Computed properties of CaAuZn2Ge (I4mm)

The starting structure is a guess, made by putting other elements into another crystal's structure, and relaxing or resizing it with learned potentials.

How was it computed?
Our DFT code relaxed the cell in r2SCAN, with our DFT code's soft PAW datasets, plane waves to 500 eV, Gaussian smearing of 0.1 eV. A copy was also relaxed with PBEsol (our DFT code).

Computing times, on virtual CPUs of a shared AMD EPYC server
Method | k-points | One run
r2SCAN (our DFT code) | 9×9×9 | 68 s on 1 CPU
PBEsol (our DFT code) | 9×9×9 | 48 s on 1 CPU
OFR2 (VASP) | 9×9×9 | not given
MS2 (GPAW) | 9×9×9 | not given
HSE06 (our DFT code) | 7×7×7 | 67 s on 4 CPUs
HISS (our DFT code) | 7×7×7 | 86 s on 4 CPUs
One run is the wall time to compute the 5-atom cell from scratch, at fixed geometry with those k-points, plus any analysis of its bands, orbitals and charges, which differs between methods.

The plasma energy is the unscreened one, from the bands' slopes on the Fermi surface, which was sampled on a fine grid of its own, and not on the k-mesh. It is not the plasmon's energy, which is shifted by transitions between bands. Among metals that have been measured, Drude fits to optical data mostly come within 10% of such values for simple and noble metals. They are up to about 40% lower for transition metals and their compounds, and lower still for strongly correlated ones. The mean over directions is a root mean square. Spin-orbit coupling can matter with Au: in tests on metals with 5d elements, it lowered the plasma energy by 5% typically and 17% at most. The resistivity is only the part that phonons cause in a perfect, ordered crystal, by the Boltzmann equation with harmonic phonons and no thermal expansion. In tests, half of 74 compounds measured 1.1 to 2 times r2SCAN's value, or 1.2 to 2.1 times PBEsol's, in part from their defects. A quarter measured more, carbides often several times as much, and a few about a third less than was computed. Spin-orbit coupling is left out, and can matter with Au: in tests with Ta, W, Re, Ir and Pt, leaving it out put the resistivity 4 to 36% low. The mean over directions is the inverse of the mean conductivity, and is near a polycrystal's value.

Where are the atoms?
data_CaAuZn2Ge
_symmetry_space_group_name_H-M 'I4mm'
_symmetry_Int_Tables_number 107
_cell_length_a 4.162
_cell_length_b 4.162
_cell_length_c 11.125
_cell_angle_alpha 90
_cell_angle_beta 90
_cell_angle_gamma 90
loop_
_atom_site_label
_atom_site_fract_x
_atom_site_fract_y
_atom_site_fract_z
Ca1 0 0 0.0021
Zn1 0 0.5 0.2612
Ge1 0 0 0.3905
Au1 0 0 0.6183

What does the calculation predict?
Property | r2SCAN | PBEsol
Formation energy (eV/atom) | −0.510 | −0.474
Volume per atom (Å³) | 19.27 | 18.89
Resistivity from phonons at 300 K (mean over directions), in μΩ cm | 12.9 | 13.3
Drude plasma energy (mean over directions), in eV | 5.70 | 5.74

It has no band gap in r2SCAN. It has none in HSE06 or HISS either.

What is known of its stability?
At 0 K, r2SCAN finds no imaginary vibration in a supercell of 135 atoms.